Relaxed structures: Cmc21 Si2N2O(100) on P42/mnm Bi2MgO6(101)

2 cells of Si2N2O(100) on 1 of Bi2MgO6(101), with [001] along [010]; the film is strained by −0.5% and −0.8% in the plane and +0.3% along its normal. The learned potential PET-MAD placed the film on the substrate, for up to three pairs of terminations. DFT then relaxed up to 6 Å on each side of the interface, with the rest of the substrate held and the rest of the film rigid, and the same atoms of each slab alone.

The strained slab of Cmc21 Si2N2O(100) alone (40 N, 20 O and 40 Si atoms), relaxed in r2SCAN+rVV10:
100
Lattice="4.826 0 0 0 10.8912 0 0 0 35.84" pbc="T T F"
O 3.756 0.717 6.725
O 3.756 6.163 6.725
Si 3.456 0.377 8.17
Si 3.455 5.822 8.171
N 1.773 0.173 8.74
Si 0.955 4.196 8.697
N 4.143 4.24 8.741
N 1.772 5.619 8.74
Si 0.955 9.642 8.697
N 4.143 9.685 8.741
N 1.758 2.866 9.275
N 1.757 8.311 9.274
N 4.136 1.483 9.405
N 4.136 6.928 9.405
Si 0.976 1.369 9.678
Si 3.43 2.997 9.686
Si 0.976 6.814 9.678
Si 3.43 8.443 9.686
O 1.298 1.072 11.247
O 3.638 3.429 11.244
O 1.297 6.518 11.247
O 3.638 8.875 11.244
Si 0.992 1.41 12.807
Si 3.404 3.06 12.808
Si 0.992 6.855 12.807
Si 3.404 8.506 12.808
N 4.147 1.549 13.166
N 1.734 2.92 13.168
N 4.147 6.995 13.166
N 1.734 8.366 13.168
N 1.734 0.197 13.769
N 4.146 4.272 13.773
N 1.734 5.642 13.769
N 4.146 9.718 13.773
Si 3.404 0.338 14.13
Si 0.991 4.132 14.129
Si 3.404 5.784 14.13
Si 0.991 9.578 14.129
O 3.668 0.684 15.695
O 1.258 3.79 15.694
O 3.668 6.13 15.695
O 1.258 9.235 15.694
Si 3.404 0.338 17.26
Si 0.992 4.133 17.259
Si 3.404 5.783 17.26
Si 0.992 9.578 17.259
N 1.734 0.198 17.619
N 4.147 4.272 17.617
N 1.734 5.643 17.619
N 4.147 9.717 17.617
N 4.146 1.549 18.224
N 1.734 2.92 18.22
N 4.146 6.995 18.224
N 1.734 8.365 18.22
Si 0.991 1.41 18.581
Si 3.404 3.061 18.582
Si 0.991 6.855 18.581
Si 3.404 8.507 18.582
O 1.258 1.067 20.145
O 3.668 3.407 20.146
O 1.258 6.512 20.145
O 3.668 8.853 20.146
Si 0.992 1.41 21.71
Si 3.404 3.06 21.711
Si 0.992 6.855 21.71
Si 3.404 8.506 21.711
N 4.147 1.549 22.069
N 1.734 2.92 22.071
N 4.147 6.995 22.069
N 1.734 8.366 22.071
N 1.734 0.197 22.672
N 4.146 4.272 22.675
N 1.734 5.642 22.672
N 4.146 9.718 22.675
Si 3.404 0.338 23.033
Si 0.991 4.132 23.032
Si 3.404 5.784 23.033
Si 0.991 9.578 23.032
O 3.696 0.672 24.597
O 1.226 3.774 24.597
O 3.696 6.117 24.597
O 1.226 9.22 24.597
Si 3.387 0.367 26.165
Si 1.018 4.188 26.155
Si 3.387 5.813 26.165
Si 1.018 9.633 26.155
N 1.725 0.249 26.461
N 1.725 5.695 26.461
N 4.17 4.313 26.556
N 4.17 9.759 26.556
N 4.185 1.555 27.116
N 1.734 2.942 27.093
Si 3.373 2.984 27.131
N 4.185 7 27.116
N 1.734 8.388 27.093
Si 3.373 8.429 27.131
Si 1.046 1.364 27.678
Si 1.046 6.809 27.678
O 1.34 1.072 29.139
O 1.34 6.518 29.139

The interface (24 Bi, 12 Mg, 40 N, 92 O and 40 Si atoms), relaxed in r2SCAN+rVV10:
208
Lattice="4.826 0 0 0 10.8912 0 0 0 64" pbc="T T F"
O 4.08 1.371 7.759
O 1.143 4.669 7.839
O 3.162 6.817 7.761
O 1.264 10.111 7.837
Bi 0.09 3.08 8.233
Bi 2.325 8.527 8.233
Mg 0.045 0.154 9.365
Mg 2.367 5.6 9.363
O 3.429 3.827 9.451
O 3.806 9.275 9.458
O 1.087 1.927 9.624
O 1.323 7.371 9.619
O 3.442 0.859 10.82
O 3.798 6.303 10.819
O 1.396 4.546 10.935
O 1.015 9.992 10.938
Bi 2.447 2.72 10.975
Bi 4.793 8.164 10.974
O 3.877 3.389 12.313
O 3.365 8.834 12.316
Bi 4.825 5.257 12.367
Bi 2.416 10.703 12.367
O 1.462 1.679 12.513
O 0.951 7.125 12.514
O 3.899 0.484 13.694
O 3.34 5.93 13.694
Mg 0 2.338 13.812
Mg 2.413 7.783 13.812
O 0.927 4.191 13.93
O 1.486 9.636 13.93
O 3.368 2.984 15.119
O 3.871 8.429 15.119
Bi 2.413 4.867 15.254
Bi 0 10.312 15.254
O 0.927 1.306 15.356
O 1.486 6.751 15.356
O 3.34 0.062 16.595
O 3.899 5.508 16.595
Bi 2.413 1.947 16.697
Bi 0 7.393 16.697
O 1.458 3.83 16.831
O 0.955 9.275 16.831
O 3.899 2.623 18.021
O 3.34 8.068 18.021
Mg 0 4.476 18.138
Mg 2.413 9.922 18.138
O 1.486 0.883 18.256
O 0.927 6.329 18.256
O 3.368 5.122 19.446
O 3.871 10.568 19.446
Bi 0 1.559 19.58
Bi 2.413 7.005 19.58
O 0.927 3.444 19.682
O 1.486 8.89 19.682
O 3.34 2.201 20.921
O 3.899 7.646 20.921
Bi 2.413 4.085 21.023
Bi 0 9.531 21.023
O 0.955 0.522 21.157
O 1.458 5.968 21.157
O 3.899 4.761 22.347
O 3.34 10.207 22.347
Mg 2.413 1.169 22.465
Mg 0 6.614 22.465
O 1.486 3.022 22.582
O 0.927 8.467 22.582
O 3.871 1.815 23.772
O 3.368 7.261 23.772
Bi 0 3.698 23.906
Bi 2.413 9.143 23.906
O 1.486 0.137 24.008
O 0.927 5.583 24.008
O 3.34 4.339 25.247
O 3.899 9.785 25.247
Bi 0 0.778 25.349
Bi 2.413 6.224 25.349
O 0.955 2.661 25.484
O 1.458 8.107 25.484
O 3.34 1.454 26.673
O 3.899 6.9 26.673
Mg 2.413 3.307 26.791
Mg 0 8.753 26.791
O 1.486 5.16 26.909
O 0.927 10.606 26.909
O 3.881 3.962 28.116
O 3.36 9.406 28.12
Bi 2.401 0.398 28.221
Bi 0.013 5.845 28.22
O 1.489 2.283 28.366
O 0.926 7.729 28.365
O 3.939 1.014 29.484
O 3.303 6.462 29.487
Bi 4.805 2.917 29.701
Bi 2.432 8.363 29.704
O 0.878 4.821 29.888
O 1.531 10.266 29.887
O 3.144 3.419 30.945
Mg 2.477 5.377 30.981
O 4.092 8.862 30.959
Mg 4.76 10.823 30.986
O 0.811 1.884 31.311
O 1.595 7.325 31.307
O 3.396 0.282 32.311
O 3.82 5.726 32.327
Bi 2.589 2.036 32.489
Bi 4.648 7.474 32.494
O 3.486 3.378 33.809
O 3.821 8.838 33.838
O 1.223 1.289 33.875
O 1.216 6.726 33.866
Si 3.389 3.161 35.432
Si 3.45 8.615 35.419
Si 0.998 1.532 35.456
Si 1.016 6.987 35.455
N 4.155 1.668 35.829
N 1.779 8.496 35.809
N 1.746 3.022 35.875
N 4.181 7.124 35.866
N 4.161 4.398 36.347
N 1.741 0.316 36.432
N 1.75 5.757 36.405
N 4.167 9.843 36.394
Si 3.413 0.452 36.773
Si 0.993 4.249 36.765
Si 3.418 5.898 36.763
Si 1.01 9.692 36.768
O 3.666 0.789 38.348
O 1.214 3.907 38.341
O 3.663 6.206 38.342
O 1.235 9.323 38.343
Si 3.378 0.438 39.901
Si 0.964 4.233 39.902
Si 3.378 5.883 39.901
Si 0.964 9.678 39.902
N 1.706 0.298 40.26
N 4.12 4.373 40.262
N 1.706 5.744 40.26
N 4.12 9.818 40.262
N 4.12 1.651 40.863
N 1.706 3.021 40.866
N 4.12 7.096 40.863
N 1.706 8.466 40.866
Si 0.964 1.509 41.224
Si 3.377 3.16 41.223
Si 0.964 6.955 41.224
Si 3.377 8.606 41.223
O 1.227 1.163 42.789
O 3.644 3.503 42.788
O 1.227 6.609 42.789
O 3.644 8.949 42.788
Si 0.964 1.51 44.354
Si 3.378 3.16 44.353
Si 0.964 6.955 44.354
Si 3.378 8.606 44.353
N 4.12 1.65 44.713
N 1.706 3.021 44.711
N 4.12 7.095 44.713
N 1.706 8.467 44.711
N 1.706 0.298 45.318
N 4.12 4.373 45.314
N 1.706 5.744 45.318
N 4.12 9.819 45.314
Si 3.377 0.438 45.675
Si 0.964 4.232 45.676
Si 3.377 5.883 45.675
Si 0.964 9.678 45.676
O 3.644 0.781 47.239
O 1.227 3.886 47.24
O 3.644 6.226 47.239
O 1.227 9.332 47.24
Si 3.378 0.438 48.804
Si 0.964 4.233 48.805
Si 3.378 5.883 48.804
Si 0.964 9.678 48.805
N 1.706 0.298 49.163
N 4.12 4.373 49.165
N 1.706 5.744 49.163
N 4.12 9.818 49.165
N 4.12 1.651 49.766
N 1.706 3.021 49.77
N 4.12 7.096 49.766
N 1.706 8.466 49.77
Si 0.964 1.509 50.127
Si 3.377 3.16 50.126
Si 0.964 6.955 50.127
Si 3.377 8.606 50.126
O 1.255 1.176 51.691
O 3.611 3.519 51.691
O 1.255 6.621 51.691
O 3.611 8.964 51.691
Si 3.404 3.105 53.249
Si 3.404 8.551 53.249
Si 0.947 1.48 53.259
Si 0.947 6.926 53.259
N 4.11 1.598 53.555
N 1.729 2.98 53.65
N 4.11 7.044 53.555
N 1.729 8.425 53.65
N 1.744 0.292 54.21
Si 0.932 4.309 54.225
N 4.12 4.351 54.187
N 1.744 5.738 54.21
Si 0.932 9.755 54.225
N 4.12 9.796 54.187
Si 3.432 0.484 54.772
Si 3.432 5.929 54.772
O 3.726 0.775 56.233
O 3.726 6.221 56.233
